Relaxed surfaces of Ho2O3 (C2/m)

Miller indices refer to the conventional cell with roughly a = 13.9 Å, b = 3.5 Å, c = 8.5 Å, beta = 100.2°. A slab's termination, or an adsorbate's site, needn't be the most stable one. Unless it was free, the lattice is the bulk crystal's, which may come from another functional.

A (20-1) slab (12 Ho and 18 O atoms), relaxed in r2SCAN+rVV10:
30
Lattice="3.4506 0 0 1.7253 9.9785 0 0 0 25.7635" pbc="T T F"
O 3.451 4.128 7.722
O 1.725 7.444 7.752
Ho 1.725 5.268 8.365
Ho 3.451 8.441 8.574
O 1.725 0.806 8.652
Ho 3.451 2.191 8.834
O 1.725 3.583 9.876
O 3.451 6.334 9.933
O 1.725 9.011 10.172
O 3.451 1.722 11.105
Ho 1.725 0.299 11.247
Ho 3.451 4.003 11.393
Ho 1.725 7.159 11.387
O 1.725 5.166 12.211
O 3.451 8.154 12.326
O 1.725 0.606 13.438
O 3.451 3.594 13.552
Ho 3.451 1.602 14.376
Ho 1.725 4.758 14.371
Ho 3.451 8.461 14.516
O 1.725 7.038 14.659
O 1.725 9.728 15.591
O 1.725 2.426 15.83
O 3.451 5.178 15.888
Ho 1.725 6.569 16.93
O 3.451 7.955 17.112
Ho 1.725 0.319 17.189
Ho 3.451 3.492 17.399
O 3.451 1.316 18.012
O 1.725 4.632 18.041

A (401) slab (24 Ho and 36 O atoms), relaxed in r2SCAN+rVV10:
60
Lattice="3.4506 0 0 -1.7253 19.4372 0 0 0 26.9083" pbc="T T F"
O 0 13.864 7.97
O 0 0.725 8.131
O 1.725 7.473 8.441
O 0 10.92 8.426
Ho 1.725 12.653 8.6
Ho 0 6.25 8.892
O 1.725 4.495 9
Ho 0 19.195 8.962
Ho 0 2.759 9.178
Ho 1.725 9.554 9.192
Ho 0 15.58 9.27
O 1.725 17.27 9.295
O 1.725 1.702 9.921
O 1.725 14.436 9.94
O 0 8.981 10.508
O 1.725 11.589 10.71
O 0 6.032 10.984
O 0 18.86 11.233
O 0 3.216 11.358
Ho 1.725 17.572 11.649
Ho 1.725 4.743 11.69
O 0 15.914 11.766
Ho 0 10.897 11.91
Ho 1.725 1.573 12.11
Ho 1.725 14.102 12.057
Ho 0 7.756 12.376
O 1.725 9.303 12.697
O 0 12.995 12.67
O 1.725 6.483 13.088
O 0 0.999 13.331
O 1.725 3.498 13.578
O 1.725 17.451 13.82
O 0 10.94 14.238
O 1.725 14.632 14.211
Ho 0 16.179 14.532
Ho 0 2.925 14.798
Ho 1.725 9.832 14.852
Ho 0 13.038 14.998
O 0 8.02 15.142
Ho 1.725 19.192 15.218
Ho 1.725 6.363 15.259
O 1.725 1.281 15.55
O 0 5.074 15.676
O 0 17.902 15.924
O 1.725 12.346 16.199
O 0 14.954 16.4
O 0 2.795 16.987
O 1.725 9.498 16.968
O 1.725 6.664 17.613
Ho 0 8.355 17.639
Ho 1.725 1.739 17.73
Ho 1.725 14.381 17.716
O 0 0.002 17.908
Ho 0 4.74 17.946
Ho 0 17.685 18.016
Ho 1.725 11.281 18.308
O 0 13.014 18.482
O 1.725 16.462 18.467
O 1.725 3.772 18.777
O 0 10.071 18.938
